Relaxed crystal structures

Li7VAs4 (C2/c), relaxed in r2SCAN+rVV10:
{"group": "C2/c", "cell": {"a": 13.258, "b": 6.009, "c": 11.896, "beta": 116.7}, "sites": [["Li", "4e", 0, 0.2388, 0.25], ["Li", "8f", 0.001, 0.2502, 0.0086], ["Li", "8f", 0.2401, 0.2273, 0.1212], ["Li", "8f", 0.2501, 0.2735, 0.6237], ["V", "4e", 0, 0.7394, 0.25], ["As", "8f", 0.1173, 0.0387, 0.694], ["As", "8f", 0.1166, 0.483, 0.9234]]}

Rb3BAs2 (C2/c), relaxed in r2SCAN+rVV10:
{"group": "C2/c", "cell": {"a": 9.292, "b": 10.387, "c": 8.548, "beta": 98.11}, "sites": [["B", "4c", 0.25, 0.25, 0], ["As", "8f", 0.2442, 0.3638, 0.1683], ["Rb", "4e", 0, 0.5877, 0.25], ["Rb", "8f", 0.424, 0.6525, 0.0479]]}

Cs3BAs2 (C2/c), relaxed in r2SCAN+rVV10:
{"group": "C2/c", "cell": {"a": 9.971, "b": 9.783, "c": 10.051, "beta": 110.31}, "sites": [["Cs", "4e", 0, 0.1546, 0.25], ["Cs", "8f", 0.2035, 0.4476, 0.9825], ["B", "4e", 0, 0.787, 0.25], ["As", "8f", 0.122, 0.2153, 0.645]]}

CsMgAs (P4/nmm), relaxed in r2SCAN+rVV10:
{"group": "P4/nmm", "origin": 2, "cell": {"a": 4.615, "c": 8.51}, "sites": [["Mg", "2a", 0.75, 0.25, 0], ["As", "2c", 0.25, 0.25, 0.1692], ["Cs", "2c", 0.25, 0.25, 0.6396]]}

Cs2LiScAs2 (P-4m2), relaxed in r2SCAN+rVV10:
{"group": "P-4m2", "cell": {"a": 4.622, "c": 8.409}, "sites": [["Sc", "1a", 0, 0, 0], ["Li", "1b", 0.5, 0.5, 0], ["As", "2g", 0, 0.5, 0.1621], ["Cs", "2g", 0, 0.5, 0.6383]]}

Cs2LiAlAs2 (P-4m2), relaxed in r2SCAN+rVV10:
{"group": "P-4m2", "cell": {"a": 4.358, "c": 8.752}, "sites": [["Al", "1a", 0, 0, 0], ["Li", "1b", 0.5, 0.5, 0], ["As", "2g", 0, 0.5, 0.1607], ["Cs", "2g", 0, 0.5, 0.647]]}

Cs2LiAlAs2 (Ibam), relaxed in r2SCAN+rVV10:
{"group": "Ibam", "cell": {"a": 6.46, "b": 16.609, "c": 6.363}, "sites": [["Cs", "8j", 0.2253, 0.1755, 0], ["Li", "4a", 0, 0, 0.25], ["Al", "4b", 0.5, 0, 0.25], ["As", "8j", 0.2211, 0.4199, 0]]}

CsLiSe (P4/nmm), relaxed in r2SCAN+rVV10:
{"group": "P4/nmm", "origin": 2, "cell": {"a": 4.646, "c": 7.866}, "sites": [["Li", "2a", 0.75, 0.25, 0], ["Se", "2c", 0.25, 0.25, 0.1672], ["Cs", "2c", 0.25, 0.25, 0.6541]]}

Cs4Li3TaAs4 (I-42m), relaxed in r2SCAN+rVV10:
{"group": "I-42m", "cell": {"a": 6.5, "c": 16.545}, "sites": [["Ta", "2a", 0, 0, 0], ["Li", "2b", 0, 0, 0.5], ["Li", "4c", 0, 0.5, 0], ["As", "8i", 0.2266, 0.2266, 0.0823], ["Cs", "8i", 0.2756, 0.2756, 0.822]]}

Cs2LiAlAsP (Pbam), relaxed in r2SCAN+rVV10:
{"group": "Pbam", "cell": {"a": 6.369, "b": 16.554, "c": 6.268}, "sites": [["Cs", "4g", 0.2264, 0.1743, 0], ["Cs", "4h", 0.723, 0.6759, 0.5], ["Li", "4e", 0, 0, 0.2554], ["Al", "4f", 0, 0.5, 0.2569], ["As", "4g", 0.2219, 0.4196, 0], ["P", "4h", 0.7177, 0.9233, 0.5]]}

K2NaAlAs2 (Ibam), relaxed in r2SCAN+rVV10:
{"group": "Ibam", "cell": {"a": 6.69, "b": 14.838, "c": 6.432}, "sites": [["K", "8j", 0.2358, 0.1752, 0], ["Na", "4a", 0, 0, 0.25], ["Al", "4b", 0.5, 0, 0.25], ["As", "8j", 0.2021, 0.4051, 0]]}

Cs2LiAlAs2 (Ibam), relaxed in r2SCAN:
{"group": "Ibam", "cell": {"a": 6.504, "b": 16.948, "c": 6.401}, "sites": [["Cs", "8j", 0.2266, 0.1724, 0], ["Li", "4a", 0, 0, 0.25], ["Al", "4b", 0.5, 0, 0.25], ["As", "8j", 0.2201, 0.4215, 0]]}

Cs2LiAlAs2 (Cmce), relaxed in r2SCAN+rVV10:
{"group": "Cmce", "cell": {"a": 12.54, "b": 17.015, "c": 6.339}, "sites": [["Al", "8d", 0.1303, 0, 0], ["Li", "8d", 0.3805, 0, 0], ["As", "8f", 0, 0.0817, 0.2081], ["As", "8e", 0.25, 0.9208, 0.25], ["Cs", "8f", 0, 0.8233, 0.2874], ["Cs", "8e", 0.25, 0.1761, 0.25]]}

Cs2LiAlAs2 (Pmmn), relaxed in r2SCAN+rVV10:
{"group": "Pmmn", "origin": 2, "cell": {"a": 4.242, "b": 11.575, "c": 7.652}, "sites": [["Al", "2a", 0.25, 0.25, 0.102], ["As", "2a", 0.25, 0.25, 0.4074], ["As", "2b", 0.25, 0.75, 0.0727], ["Li", "2b", 0.25, 0.75, 0.4267], ["Cs", "4e", 0.25, 0.0087, 0.7351]]}
